Relaxed point defects in LiInI4O12 (P-1)

Each is one defect in a periodic cell, named by the atoms that it adds and removes. Nearby atoms may have rearranged, and its site needn't be the most stable one. Unless it was free, the lattice is the bulk crystal's, which may come from another functional.

One interstitial In atom (I16In5Li4O48, charge +1), loosely relaxed in r2SCAN+rVV10:
73
Lattice="-0.0179 -5.7777 8.562 0.1756 7.1467 8.445 -9.5616 6.4289 -0.0092" pbc="T T T"
O -6.185 4.718 0.85
O -3.419 3.411 1.595
O -8.111 6.043 1.831
I -7.116 4.606 2.482
I -4.69 1.525 2.736
I -0.111 1.426 2.924
O -5.651 2.994 3.235
O -5.561 6.292 3.309
O -1.022 -0.094 3.356
O -1.255 2.606 3.663
O -8.417 4.514 4.723
O -3.264 4.566 4.963
O -3.839 0.837 5.17
O -8.676 7.2 5.175
I 0.026 -0.782 5.632
I -4.557 5.643 5.628
I -7.19 2.404 5.767
I -7.011 8.801 6.207
I -2.306 2.474 6.259
O -5.84 3.617 6.335
O -6.344 0.937 6.701
O -0.967 -2.918 6.781
O -1.085 3.736 6.85
O -1.449 1.015 6.942
O -6.084 7.41 6.852
O -8.76 5.543 7.3
O -4.109 -0.786 7.353
O -4.179 5.47 7.431
O -8.61 12.119 7.415
O -8.146 8.896 7.64
O -3.458 2.512 7.671
Li -2.896 0.566 8.282
In -5.249 3.694 8.372
Li -9.05 7.236 8.446
In -4.753 -2.486 8.492
O -7.498 2.851 8.534
Li -5.119 6.904 8.531
In -7.131 0.838 8.628
In -9.316 3.825 8.564
In -9.394 10.414 8.555
Li -1.739 7.302 8.736
O -1.229 -1.11 9.235
O -1.283 5.346 9.341
O -6.15 5.368 9.397
O -5.185 8.677 9.46
O -5.336 1.939 9.628
O -0.562 2.226 9.606
O -0.73 -4.227 9.722
O -3.297 6.791 10.039
O -3.681 4.075 10.102
O -3.22 0.319 10.17
O -8.066 6.978 10.178
O -8.119 10.498 10.29
O -8.514 4.362 10.57
I -2.488 5.305 10.726
I -2.246 -1.076 10.756
I -7.194 5.564 10.891
I -4.709 2.049 11.381
I -0.025 2.116 11.377
O -0.886 0.56 11.817
O -5.607 7.326 11.77
O -5.906 3.233 12.029
O -1.259 3.279 12.032
O -3.412 5.259 13.332
O -8.229 5.112 13.531
O -8.548 7.813 13.61
O -3.711 1.466 13.802
I -4.57 6.465 14.044
I -9.373 6.315 14.239
I -2.121 3.037 14.703
O -5.897 4.386 15.289
O -1.28 1.594 15.398
O -3.165 3.213 16.174

One interstitial In atom (I16In5Li4O48, charge +2, atomic moments summing to 0.8 μB), loosely relaxed in r2SCAN+rVV10:
73
Lattice="-0.0179 -5.7777 8.562 0.1756 7.1467 8.445 -9.5616 6.4289 -0.0092" pbc="T T T"
O -6.205 4.663 0.89
O -3.534 3.48 1.709
O -8.126 6.054 1.884
I -7.156 4.593 2.518
I -4.762 1.473 2.797
I -0.128 1.477 2.909
O -5.639 6.283 3.275
O -1.044 -0.034 3.378
O -5.879 2.812 3.371
O -1.209 2.695 3.689
O -8.34 4.529 4.771
O -3.381 4.494 4.922
O -3.825 0.81 5.189
O -8.627 7.216 5.17
I -9.502 5.671 5.611
I -4.587 5.663 5.601
I -7.092 2.452 5.975
I -2.229 2.435 6.213
I -7.01 8.825 6.207
O -5.879 3.702 6.628
O -1.104 -2.835 6.716
O -6.254 0.948 6.77
O -1.028 3.712 6.782
O -6.076 7.418 6.817
O -1.369 0.982 6.888
O -8.795 5.534 7.314
O -4.037 -0.845 7.365
O -4.035 5.593 7.372
O -8.546 12.087 7.41
O -3.313 2.452 7.693
O -8.113 8.896 7.671
O -8.013 2.468 7.934
Li -2.76 0.511 8.295
In -4.78 3.816 8.448
In -4.754 -2.508 8.526
In -9.509 3.826 8.507
Li -5.182 6.955 8.476
Li -8.979 7.241 8.454
In -9.405 10.402 8.54
In -7.211 0.695 8.608
Li -1.854 7.344 8.669
O -1.306 -1.088 9.299
O -6.047 5.342 9.319
O -1.251 5.378 9.326
O -5.231 8.672 9.512
O -5.581 2.139 9.624
O -0.541 2.209 9.625
O -0.839 -4.182 9.751
O -3.243 6.817 10.08
O -8.06 6.864 10.134
O -3.262 0.398 10.158
O -3.552 4.097 10.206
O -8.347 4.158 10.312
O -8.201 10.531 10.33
I -2.34 -1.006 10.814
I -2.369 5.384 10.78
I -7.145 5.459 10.783
I -4.832 2.064 11.36
I 0.031 2.129 11.387
O -5.588 7.193 11.774
O -0.835 0.592 11.887
O -5.969 3.232 12.13
O -1.155 3.325 12.056
O -3.387 5.23 13.315
O -8.155 5.219 13.459
O -3.748 1.436 13.667
O -8.478 7.936 13.707
I -4.525 6.416 14.072
I -9.294 6.39 14.222
I -2.183 3.048 14.661
O -5.871 4.383 15.299
O -1.307 1.632 15.359
O -3.206 3.179 16.171

O in place of one Li atom (I16In4Li3O49, charge +1), loosely relaxed in r2SCAN+rVV10:
72
Lattice="-0.0179 -5.7777 8.562 0.1756 7.1467 8.445 -9.5616 6.4289 -0.0092" pbc="T T T"
O -7.98 6.158 0.937
O -5.908 4.587 0.956
O -3.38 3.382 1.583
I -7.121 4.664 2.269
I 0.03 1.491 2.855
I -4.898 1.576 2.851
O -0.707 -0.159 3.157
O -5.908 6.445 3.186
O -6.021 2.966 3.384
O -1.046 2.568 3.822
O -3.551 4.381 4.819
O -8.296 4.321 4.887
O -3.805 0.68 5.136
O -8.46 7.058 5.11
I -9.418 5.569 5.56
I -4.661 5.598 5.567
I -2.265 2.314 6.245
I -7.011 2.339 6.285
I -7.071 8.75 6.268
O -1.35 -2.774 6.811
O -5.9 3.715 6.818
O -1.174 3.713 6.757
O -1.251 0.971 6.859
O -6.044 7.411 6.874
O -6.029 0.982 6.955
O -4.086 -0.902 7.334
O -8.836 5.498 7.313
O -3.971 5.572 7.288
O -8.545 11.964 7.51
O -8.187 2.453 7.639
O -3.376 2.383 7.71
O -8.228 8.782 7.681
Li -4.538 0.797 8.444
Li -4.742 7.112 8.42
In -0.011 -2.6 8.473
Li 0.068 0.611 8.535
In -0.01 3.823 8.515
In -4.636 3.947 8.53
O -8.916 12.877 8.74
O -1.527 5.14 9.245
O -5.964 5.506 9.3
O -1.185 -0.963 9.355
O -5.451 2.27 9.617
O -5.295 8.708 9.551
O -0.805 -4.03 9.799
O -0.607 2.178 9.787
O -8.22 4.148 10.142
O -8.15 6.88 10.096
O -8.202 10.609 10.135
O -3.397 0.374 10.169
O -3.38 6.863 10.241
O -3.665 4.16 10.436
I -2.376 -0.988 10.73
I -7.136 5.517 10.692
I -2.394 5.46 10.807
I -4.924 2.175 11.389
I -9.401 8.628 11.456
O -5.793 7.378 11.865
O -0.709 0.652 12.073
O -6.078 3.362 12.102
O -0.99 3.378 12.194
O -3.567 5.109 13.297
O -8.276 5.205 13.519
O -3.787 1.323 13.594
O -8.378 7.889 13.744
I -4.616 6.367 14.065
I -9.422 6.454 14.113
I -2.247 3 14.647
O -1.231 1.636 15.211
O -6.005 4.372 15.357
O -3.389 2.972 16.073
In -4.541 4.54 16.894

O in place of one Li atom (I16In4Li3O49, charge +3), loosely relaxed in r2SCAN+rVV10:
72
Lattice="-0.0179 -5.7777 8.562 0.1756 7.1467 8.445 -9.5616 6.4289 -0.0092" pbc="T T T"
O -5.995 4.598 0.948
O -3.261 3.298 1.645
I -7.034 4.46 2.424
O -0.412 -0.254 3.18
O -5.887 6.459 3.335
O -6.136 3.251 3.409
I -9.243 7.834 3.376
O -1.13 2.368 3.764
O -8.448 4.381 4.884
O -3.475 4.412 4.881
O -3.724 0.497 5.005
O -8.722 7.188 5.147
I -0.112 -0.961 5.611
I -4.616 5.607 5.601
I -7.024 2.287 6.171
I -2.345 2.324 6.327
I -7.02 8.854 6.301
O -5.91 3.653 6.733
O -1.226 -2.753 6.798
O -1.247 3.705 6.812
O -6.079 7.421 6.808
O -6.068 0.94 6.88
O -1.328 0.949 6.878
O -8.886 5.598 7.25
O -8.597 11.873 7.162
O -4.045 -0.903 7.331
O -4.034 5.565 7.367
O -8.211 2.522 7.519
O -8.187 8.843 7.697
O -3.451 2.354 7.787
Li 0.058 0.776 8.42
In 0.094 4.014 8.442
Li -5.017 7.03 8.4
Li -4.594 0.738 8.482
In -9.494 3.949 8.483
In -4.755 3.914 8.533
In -4.658 -2.558 8.568
O -9.16 1.012 9.04
O -6.078 5.463 9.319
O -1.194 -0.985 9.372
O -1.318 5.381 9.42
O -0.426 -4.437 9.596
O -0.649 2.316 9.577
O -5.176 8.64 9.573
O -8.125 0.811 9.716
O -5.482 2.257 9.697
O -3.489 0.256 10.2
O -8.271 4.068 10.211
O -8.274 6.824 10.195
O -8.181 10.529 10.163
O -3.569 4.24 10.37
O -3.332 6.998 10.388
I -2.353 -0.993 10.789
I -7.213 5.484 10.765
I -2.244 5.324 10.955
I -4.403 8.343 11.207
I -0.043 2.256 11.304
I -4.904 2.145 11.461
O -5.731 7.293 11.83
O -1.118 0.926 11.878
O -1.137 3.669 11.896
O -6.039 3.355 12.182
O -8.383 5.086 13.18
O -3.537 4.95 13.344
O -8.405 7.8 13.583
O -3.735 1.359 13.681
I -4.578 6.248 14.067
I -9.379 6.332 14.072
I -2.182 2.942 14.698
O -1.17 1.622 15.329
O -5.911 4.405 15.411
O -3.301 3.053 16.113

O in place of one Li atom (I16In4Li3O49, charge -1), loosely relaxed in r2SCAN+rVV10:
72
Lattice="-0.0179 -5.7777 8.562 0.1756 7.1467 8.445 -9.5616 6.4289 -0.0092" pbc="T T T"
O -6.026 4.726 0.895
O -3.458 3.419 1.633
O -8.148 6.19 1.845
I -7.169 4.796 2.341
I -4.836 1.492 2.929
I -0.111 1.509 2.953
O -5.665 6.431 3.349
O -1.037 -0.009 3.386
O -5.971 2.709 3.605
O -1.194 2.678 3.826
O -3.522 4.505 4.784
O -8.388 4.331 4.865
O -3.727 0.68 5.249
O -8.518 7.04 5.155
I -9.489 5.55 5.598
I -4.728 5.594 5.567
I -7.039 8.746 6.207
I -2.256 2.401 6.305
I -7.168 2.041 6.645
O -5.841 3.414 6.639
O -1.093 3.795 6.744
O -1.151 -3.033 6.824
O -1.215 1.047 6.851
O -6.094 7.389 6.898
O -5.918 0.822 7.114
O -8.888 5.476 7.349
O -4.074 5.508 7.298
O -4.003 -1.006 7.407
O -3.327 8.745 7.593
O -8.188 8.943 7.605
O -3.262 2.476 7.813
O -7.78 2.744 8.21
Li -4.437 7.166 8.43
In -4.634 10.305 8.43
In -9.415 10.507 8.447
Li -0.125 0.652 8.481
In -4.825 3.83 8.462
In -0.008 -2.616 8.581
Li -4.879 0.49 8.726
O -1.285 -0.977 9.272
O -6.1 5.354 9.295
O -1.26 5.419 9.259
O -0.601 2.345 9.579
O -5.289 8.667 9.621
O -5.418 2.202 9.732
O -0.886 -4.053 9.86
O -8.128 6.918 10.101
O -3.346 6.859 10.089
O -8.136 10.627 10.128
O -3.431 0.375 10.169
O -3.537 4.159 10.194
O -8.43 4.246 10.376
I -2.39 -0.972 10.729
I -2.357 5.484 10.699
I -7.179 5.53 10.753
I 0.052 2.243 11.309
I -4.76 2.181 11.458
O -0.948 0.726 11.715
O -5.58 7.14 11.861
O -1.104 3.413 12.065
O -5.902 3.379 12.173
O -8.358 5.005 13.267
O -3.407 5.116 13.346
O -8.517 7.708 13.338
O -3.897 1.405 13.726
I 0.039 -0.156 13.813
I -4.497 6.328 14.127
I -2.255 2.906 14.681
O -1.385 1.398 15.075
O -5.916 4.335 15.28
O -8.562 6.354 15.595
O -8.408 7.723 16.062

O in place of one Li atom (I16In4Li3O49, charge -3), relaxed in r2SCAN+rVV10:
72
Lattice="-0.0179 -5.7777 8.562 0.1756 7.1467 8.445 -9.5616 6.4289 -0.0092" pbc="T T T"
O -6.13 4.594 0.853
O -3.515 3.439 1.499
O -8.123 6.145 1.669
I -7.234 4.665 2.294
I -4.82 1.449 2.843
I -0.123 1.625 3.142
O -1.376 2.933 3.173
O -5.517 6.411 3.207
O -1.055 0.039 3.254
O -5.929 2.695 3.557
O -3.563 4.381 4.729
O -7.78 6.262 4.926
O -3.789 0.439 5.007
O -0.113 1.693 5.021
O -8.7 3.796 5.046
I -4.623 5.639 5.457
I -9.254 5.446 5.569
I -7.133 2.163 6.183
I -2.031 2.219 6.222
I -7.055 8.592 6.172
O -5.832 7.376 6.743
O -6.155 3.605 6.791
O -1.119 3.67 6.76
O -1.404 -2.758 6.888
O -6.064 0.868 6.852
O -1.358 0.804 7.117
O -3.965 5.529 7.198
O -8.596 11.957 7.179
O -4.161 -1.009 7.271
O -8.726 5.378 7.34
O -3.472 2.359 7.442
O -8.337 2.167 7.592
O -8.141 8.525 7.563
Li -4.413 0.777 8.251
In -4.636 3.856 8.325
In -4.72 10.302 8.348
Li -4.692 7.052 8.406
Li -9.458 7.299 8.411
In -0.015 -2.605 8.542
In -9.37 13.36 8.514
O -5.898 5.433 9.217
O -1.184 5.469 9.265
O -1.192 -1.038 9.379
O -5.352 2.233 9.549
O -0.656 -4.271 9.612
O -0.768 2.14 9.607
O -5.326 8.648 9.564
O -3.397 0.385 9.928
O -8.124 6.783 10.044
O -8.102 4.036 10.062
O -3.418 4.189 10.068
O -3.353 6.889 10.052
O -8.266 10.59 10.263
I -7.079 5.453 10.617
I -2.453 -0.962 10.683
I -2.312 5.533 10.668
I -4.67 2.159 11.269
I -0.137 2.191 11.266
O -5.653 7.14 11.745
O -0.96 0.64 11.888
O -5.824 3.336 12.008
O -1.325 3.369 11.999
O -3.548 4.87 13.334
O -8.234 4.971 13.275
O -8.412 7.67 13.548
O -3.614 1.319 13.584
I -9.347 6.162 14.049
I -4.626 6.179 13.977
I -2.235 2.987 14.702
O -6.044 4.284 15.245
O -1.213 1.625 15.358
O -3.431 2.987 16.072

O in place of one Li atom (I16In4Li3O49, charge +2, atomic moments summing to 0.9 μB), loosely relaxed in r2SCAN+rVV10:
72
Lattice="-0.0179 -5.7777 8.562 0.1756 7.1467 8.445 -9.5616 6.4289 -0.0092" pbc="T T T"
O -9.391 6.681 0.542
O -5.984 4.59 0.963
O -3.292 3.322 1.621
I -6.998 4.42 2.45
I -4.577 1.227 2.743
O -0.527 -0.267 3.219
I -9.314 7.818 3.224
O -5.796 6.458 3.342
O -6.084 3.156 3.376
O -1.117 2.409 3.746
O -8.394 4.377 4.894
O -3.426 4.441 4.894
O -3.728 0.55 5.029
O -8.697 7.153 5.096
I -0.034 -0.924 5.613
I -4.592 5.621 5.601
I -7.016 2.303 6.213
I -7.048 8.851 6.247
I -2.323 2.33 6.332
O -5.837 3.645 6.692
O -1.194 -2.798 6.803
O -1.235 3.714 6.83
O -6.103 7.423 6.769
O -6.04 0.945 6.886
O -1.307 0.957 6.891
O -8.603 11.876 7.166
O -4.058 -0.892 7.33
O -8.854 5.583 7.28
O -4.044 5.586 7.38
O -8.104 2.551 7.618
O -8.195 8.84 7.662
O -3.434 2.36 7.789
Li 0.057 0.748 8.431
Li -5.175 6.995 8.389
In -4.68 -2.563 8.533
Li -4.594 0.755 8.494
In -9.497 3.889 8.502
In -4.752 3.918 8.534
In 0.115 4.014 8.458
O -6.092 5.451 9.323
O -1.184 -0.995 9.351
O -1.348 5.337 9.415
O -5.174 8.623 9.549
O -8.258 0.739 9.61
O -0.623 2.306 9.583
O -0.55 -4.312 9.747
O -5.453 2.269 9.702
O -3.455 0.285 10.155
O -8.249 6.838 10.202
O -8.149 10.507 10.169
O -8.285 4.095 10.253
O -3.602 4.269 10.381
O -3.308 7 10.391
I -2.353 -0.984 10.756
I -7.208 5.486 10.79
I -2.259 5.342 10.955
I -0.028 2.237 11.319
I -4.868 2.169 11.465
O -5.693 7.293 11.819
O -1.101 0.891 11.869
O -1.137 3.623 11.911
O -6.019 3.364 12.18
O -8.385 5.101 13.182
O -3.527 5 13.333
O -8.424 7.806 13.599
O -3.713 1.379 13.707
I -9.394 6.333 14.077
I -4.577 6.289 14.061
I -2.175 2.955 14.695
O -1.187 1.611 15.32
O -5.927 4.395 15.373
O -3.293 3.071 16.11

O in place of one Li atom (I16In4Li3O49, charge -2, atomic moments summing to 0.8 μB), loosely relaxed in r2SCAN+rVV10:
72
Lattice="-0.0179 -5.7777 8.562 0.1756 7.1467 8.445 -9.5616 6.4289 -0.0092" pbc="T T T"
O -5.996 4.729 0.914
O -3.409 3.431 1.667
O -8.158 6.142 1.881
I -7.138 4.77 2.361
I -4.799 1.471 2.929
I -0.111 1.507 2.985
O -1.054 -0.008 3.388
O -5.71 6.503 3.382
O -5.924 2.681 3.632
O -1.198 2.669 3.86
O -3.562 4.593 4.745
O -8.348 4.337 4.893
O -3.766 0.657 5.228
O -8.56 7.028 5.154
I -9.501 5.525 5.599
I -4.779 5.632 5.574
I -6.982 8.729 6.205
I -2.318 2.362 6.354
I -7.213 2.023 6.638
O -5.873 3.405 6.607
O -1.108 -3.076 6.837
O -1.275 0.987 6.847
O -1.191 3.743 6.822
O -6.121 7.358 7.01
O -5.934 0.824 7.083
O -4.1 5.49 7.296
O -4.012 -0.997 7.392
O -8.921 5.493 7.358
O -8.195 8.994 7.531
O -3.279 8.745 7.625
O -3.353 2.377 7.848
O -7.782 2.814 8.18
In -4.883 3.818 8.438
Li -4.498 7.172 8.406
In -9.338 10.635 8.394
Li -0.092 0.72 8.469
In -4.575 10.317 8.455
In -0.029 -2.587 8.611
Li -4.876 0.516 8.701
O -1.288 -0.928 9.306
O -6.134 5.341 9.321
O -1.228 5.482 9.258
O -0.563 2.473 9.504
O -5.276 8.69 9.63
O -5.448 2.206 9.732
O -0.873 -4.048 9.882
O -3.366 6.862 10.043
O -3.514 4.152 10.122
O -8.187 6.913 10.087
O -8.077 10.593 10.146
O -3.514 0.353 10.173
O -8.454 4.252 10.408
I -2.366 5.496 10.662
I -2.392 -0.911 10.766
I -7.215 5.557 10.769
I -0.034 2.306 11.276
I -4.758 2.208 11.446
O -1.249 0.991 11.619
O -5.557 7.118 11.834
O -1.042 3.625 12.015
O -5.845 3.468 12.128
O -8.47 7.457 13.184
O -3.424 5.11 13.338
O -8.146 4.691 13.379
I -9.455 5.972 13.678
O -3.984 1.478 13.774
I -4.532 6.302 14.114
I -2.238 2.874 14.686
O -1.383 1.356 15.004
O -5.832 4.288 15.294
O -8.195 6.352 15.804
O -8.355 7.69 16.099

O in place of one I atom (I15In4Li4O49, charge +1), loosely relaxed in r2SCAN+rVV10:
72
Lattice="-0.0179 -5.7777 8.562 0.1756 7.1467 8.445 -9.5616 6.4289 -0.0092" pbc="T T T"
Li -0.037 0.023 0.005
O -6.025 4.779 0.871
O -3.408 3.468 1.579
O -8.233 6.156 1.68
I -7.194 4.809 2.272
I -4.903 1.591 2.943
I 0.004 1.622 2.903
O -5.629 6.325 3.345
O -1.014 0.186 3.377
O -5.978 2.922 3.584
O -1.081 2.91 3.556
O -8.412 4.458 4.74
O -3.614 4.26 5.02
O -8.54 7.163 5.083
O -3.779 0.728 5.224
I -9.51 5.667 5.515
I -4.688 5.565 5.658
I -7.03 8.809 6.186
I -7.14 2.235 6.286
I -2.335 2.32 6.31
O -1.344 -2.744 6.837
O -5.976 7.486 6.808
O -1.317 0.959 6.914
O -6.135 3.652 6.904
O -1.276 3.699 6.936
O -6.134 0.917 6.965
O -8.846 5.554 7.239
O -4.106 -0.915 7.341
O -4.093 5.539 7.419
O -8.753 11.991 7.354
O -8.385 2.286 7.611
O -8.212 8.818 7.579
O -3.538 2.338 7.681
Li -0.019 0.684 8.37
In -9.527 3.926 8.445
Li -4.748 0.656 8.55
In 0.118 3.905 8.543
Li -4.745 7.195 8.497
In -4.805 3.856 8.597
O -5.991 5.614 9.13
O -1.14 -0.981 9.409
O -1.144 5.471 9.359
O -5.35 8.779 9.637
O -0.599 -4.102 9.706
O -0.457 2.172 9.69
O -5.446 2.235 9.818
O -7.813 4.197 9.822
O -8.055 6.533 9.761
O -7.229 5.517 9.959
O -3.336 0.439 10.119
O -3.369 6.86 10.127
O -3.406 4.111 10.217
O -8.087 10.551 10.172
I -2.341 5.525 10.733
I -2.367 -0.941 10.76
I -9.368 8.493 11.414
I -4.727 2.088 11.523
O -0.758 0.558 11.835
O -5.714 7.334 11.953
O -0.89 3.273 12.195
O -5.776 3.234 12.438
O -3.443 5.174 13.283
O -8.293 4.857 13.57
O -8.36 7.635 13.645
O -3.659 1.196 13.683
I -4.573 6.365 14.042
I -9.361 6.191 14.164
I -2.216 2.979 14.754
O -5.996 4.429 15.313
O -1.19 1.651 15.386
O -3.406 3.034 16.13
In -4.642 4.6 16.969

O in place of one I atom (I15In4Li4O49, charge +3), loosely relaxed in r2SCAN+rVV10:
72
Lattice="-0.0179 -5.7777 8.562 0.1756 7.1467 8.445 -9.5616 6.4289 -0.0092" pbc="T T T"
In -4.791 3.273 0.093
O -6.162 4.79 0.863
O -3.405 3.408 1.797
O -8.405 6.131 1.767
I -7.321 4.783 2.277
I -0.19 1.762 2.862
I -4.828 1.486 2.973
O -1.162 3.354 3.385
O -5.72 6.622 3.387
O -1.372 0.578 3.49
O -5.849 2.734 3.797
O -3.206 4.596 4.256
O -8.508 4.291 4.824
O -8.517 7.058 5.031
O -3.795 0.667 5.23
I -4.515 5.659 5.289
I -9.507 5.618 5.557
I -7.143 2.322 6.249
I -6.963 8.614 6.237
I -2.265 2.239 6.306
O -6.06 3.71 6.711
O -5.946 7.213 6.748
O -1.349 -2.641 6.922
O -6.181 0.933 6.863
O -1.28 0.866 6.906
O -1.177 3.609 6.859
O -3.817 5.329 6.96
O -8.802 5.563 7.264
O -4.109 -0.928 7.418
O -8.311 2.401 7.641
O -8.155 8.648 7.628
O -3.488 2.276 7.656
In -4.714 3.907 8.362
Li -9.315 7.105 8.398
Li -4.499 7.234 8.363
Li -4.723 0.706 8.508
In 0.125 3.763 8.479
In -9.517 3.984 8.495
O -1.02 5.466 9.2
O -5.889 5.47 9.283
O -1.192 -1.005 9.556
O -0.66 2.066 9.621
O -5.401 2.29 9.633
O -0.734 -4.087 9.682
O -5.329 8.787 9.699
O -3.268 6.854 9.944
O -3.288 4.12 9.988
O -8.13 4.085 10.126
O -8.136 6.814 10.063
O -8.183 10.502 10.157
O -3.376 0.35 10.394
I -2.258 5.514 10.55
I -7.066 5.496 10.673
I -2.342 -1.005 10.958
I -0.181 1.872 11.371
I -4.767 2.299 11.369
O -5.652 7.152 11.841
O -1.097 0.277 11.93
O -5.849 3.583 12.044
O -1.281 3.083 12.08
O -3.335 5.113 13.36
O -3.675 1.433 13.615
O -8.422 5.194 13.79
O -8.632 7.467 13.939
I -4.5 6.269 14.094
O -8.582 6.279 14.5
I -2.189 3.058 14.832
O -5.964 4.242 15.398
O -1.175 1.729 15.457
O -8.492 6.241 15.865
O -3.412 3.081 16.199
Li 0.043 1.45 16.991

O in place of one I atom (I15In4Li4O49, charge -1), loosely relaxed in r2SCAN+rVV10:
72
Lattice="-0.0179 -5.7777 8.562 0.1756 7.1467 8.445 -9.5616 6.4289 -0.0092" pbc="T T T"
O -8.21 6.131 1.507
O -3.365 3.437 1.653
I -7.207 4.804 2.184
I 0.019 1.48 2.841
I -4.84 1.5 2.905
O -0.969 0.018 3.325
O -5.795 6.493 3.322
O -5.955 2.745 3.582
O -1.011 2.747 3.603
O -3.634 4.296 4.847
O -8.421 4.379 4.834
O -3.78 0.6 5.127
O -8.539 7.092 5.12
I -4.714 5.54 5.582
I -9.512 5.608 5.575
I -7.2 2.184 6.203
I -2.303 2.309 6.281
I -7.024 8.721 6.273
O -6.08 3.679 6.829
O -1.375 -2.775 6.886
O -6.072 0.953 6.899
O -1.279 0.965 6.909
O -1.316 3.724 6.862
O -6.051 7.359 6.913
O -8.552 11.963 7.243
O -4.083 -0.924 7.349
O -8.858 5.529 7.31
O -4.03 5.501 7.304
O -3.517 2.285 7.641
O -8.257 8.754 7.608
O -3.417 8.764 7.552
O -8.317 2.331 7.656
In 0.086 3.912 8.418
Li -4.563 7.15 8.431
In 0.021 -2.54 8.502
Li -4.758 0.692 8.49
Li 0.026 0.698 8.507
In -4.783 3.855 8.469
In -4.731 -2.554 8.563
O -1.088 5.466 9.316
O -5.979 -1.001 9.415
O -1.16 -0.962 9.439
O -5.906 5.468 9.42
O -5.282 8.726 9.607
O -0.678 -4.186 9.685
O -5.442 2.243 9.707
O -0.585 2.3 9.684
O -3.3 6.844 10.042
O -8.062 10.551 10.023
O -8.176 4.122 10.142
O -3.364 4.098 10.088
O -8.134 6.88 10.06
O -3.4 0.383 10.183
I -7.153 5.54 10.733
I -2.303 5.487 10.671
I -2.348 -0.925 10.829
I -4.81 2.178 11.449
I 0.018 2.192 11.443
O -5.638 7.162 11.802
O -0.939 0.733 11.919
O -5.915 3.429 12.149
O -1.053 3.477 12.127
O -3.521 5.028 13.341
O -3.784 1.258 13.657
O -8.312 5.218 13.784
O -8.109 8.047 13.784
I -4.588 6.29 14.068
O -8.897 6.201 14.436
I -2.192 2.91 14.767
O -1.199 1.609 15.441
O -5.977 4.328 15.414
Li -9.359 7.878 16.778

O in place of one I atom (I15In4Li4O49, charge -3), loosely relaxed in r2SCAN+rVV10:
72
Lattice="-0.0179 -5.7777 8.562 0.1756 7.1467 8.445 -9.5616 6.4289 -0.0092" pbc="T T T"
O -8.215 6.144 1.54
O -3.408 3.451 1.689
I -7.216 4.806 2.203
I -0.026 1.47 2.821
I -4.821 1.469 2.909
O -1.036 0.015 3.287
O -5.865 6.59 3.352
O -1.099 2.725 3.546
O -5.908 2.733 3.593
O -8.554 4.405 4.773
O -3.617 4.385 4.935
O -3.831 0.582 5.11
O -8.67 7.087 5.091
I -0.075 -0.818 5.573
O -8.386 10.299 5.684
I -4.72 5.563 5.777
I -7.307 2.281 6.005
I -2.377 2.322 6.295
I -6.984 8.673 6.326
O -6.193 1.016 6.705
O -5.778 4.047 6.735
O -1.388 -2.805 6.836
O -1.315 0.989 6.9
O -1.502 3.736 7.003
O -5.951 7.385 7.121
O -4.166 -0.875 7.341
O -8.918 5.524 7.276
O -3.852 5.627 7.414
O -8.329 11.891 7.436
O -3.622 2.199 7.622
O -8.311 2.389 7.566
O -3.364 8.786 7.594
O -8.181 8.603 7.722
In -9.396 10.316 8.278
Li -4.848 0.753 8.416
Li -9.385 7.172 8.443
Li -4.427 7.266 8.404
In -0.055 -2.563 8.46
In -4.699 3.92 8.48
In -4.727 -2.539 8.563
O -1.062 5.402 9.348
O -1.214 -0.987 9.448
O -5.962 -0.982 9.455
O -5.937 5.399 9.508
O -0.592 2.309 9.588
O -5.263 8.731 9.618
O -0.687 -4.222 9.651
O -5.431 2.272 9.683
O -8.17 6.815 10.046
O -8.252 4.082 10.135
O -3.354 4.065 10.129
O -3.301 6.809 10.061
O -8.054 10.546 10.058
O -3.431 0.393 10.215
I -2.274 5.46 10.686
I -7.217 5.479 10.765
I -2.373 -0.91 10.859
I -4.847 2.222 11.447
I 0.004 2.206 11.351
O -0.963 0.751 11.847
O -5.671 7.162 11.802
O -1.088 3.483 12.023
O -5.938 3.535 12.061
O -3.594 5.036 13.342
O -8.279 8.374 13.535
O -3.715 1.382 13.793
I -4.674 6.291 14.057
O -8.098 5.88 14.568
I -2.253 2.839 14.708
O -1.201 1.582 15.383
O -5.922 4.31 15.408
Li -9.21 7.856 16.539

O in place of one I atom (I15In4Li4O49, charge -5), loosely relaxed in r2SCAN+rVV10:
72
Lattice="-0.0179 -5.7777 8.562 0.1756 7.1467 8.445 -9.5616 6.4289 -0.0092" pbc="T T T"
O -5.976 4.733 0.958
O -3.439 3.436 1.548
O -8.099 6.161 1.923
I -7.134 4.735 2.381
I -0.055 1.671 2.773
I -4.628 1.472 2.888
O -1.364 2.821 3.28
O -1.041 0.183 3.386
O -5.435 6.283 3.383
O -5.64 2.751 3.674
O -8.536 4.534 4.772
O -3.512 4.364 5.043
O -3.721 0.648 5.211
O -8.605 7.22 5.165
I -0.055 -0.683 5.557
I -4.64 5.598 5.716
I -7.115 2.291 6.074
I -7.081 8.742 6.182
I -2.352 2.406 6.423
O -1.308 -2.691 6.787
O -6.034 1.029 6.797
O -6.074 7.395 6.845
O -6.078 3.696 6.856
O -1.349 1.019 7.027
O -1.322 3.771 6.993
O -8.895 5.585 7.263
O -4.196 -0.884 7.366
O -8.327 2.288 7.47
O -4.086 5.572 7.468
O -8.228 8.733 7.597
O -8.329 12.019 7.635
O -3.606 2.418 7.748
In -9.469 3.868 8.42
In -4.669 10.359 8.408
In -9.289 10.538 8.422
Li -4.746 0.726 8.508
Li -9.407 7.193 8.48
In -5.015 3.986 8.693
Li -5.348 6.916 8.696
O -1.22 -1.039 9.344
O -6.194 5.427 9.486
O -1.135 5.432 9.49
O -0.647 -4.265 9.566
O -0.534 2.365 9.577
O -5.284 8.717 9.658
O -5.412 2.179 9.827
O -3.405 0.36 9.974
O -8.305 3.951 10.137
O -3.332 6.838 10.055
O -3.45 4.113 10.248
O -8.032 10.481 10.328
O -8.491 6.616 10.476
I -2.399 -0.952 10.716
I -2.355 5.506 10.799
I -7.456 5.314 11.305
I -0.068 2.142 11.368
I -4.584 2.05 11.482
O -1.305 0.88 11.791
O -5.411 7.176 11.858
O -1.08 3.513 12.053
O -5.657 3.181 12.373
O -8.39 4.297 12.578
O -7.792 6.573 13.224
O -7.808 8.002 13.233
O -3.552 5.109 13.389
O -3.685 1.31 13.804
I -4.652 6.387 14.055
I -2.207 3.02 14.702
O -1.152 1.717 15.274
O -5.988 4.321 15.314
O -3.351 3.13 16.113
Li -9.207 7.798 16.515
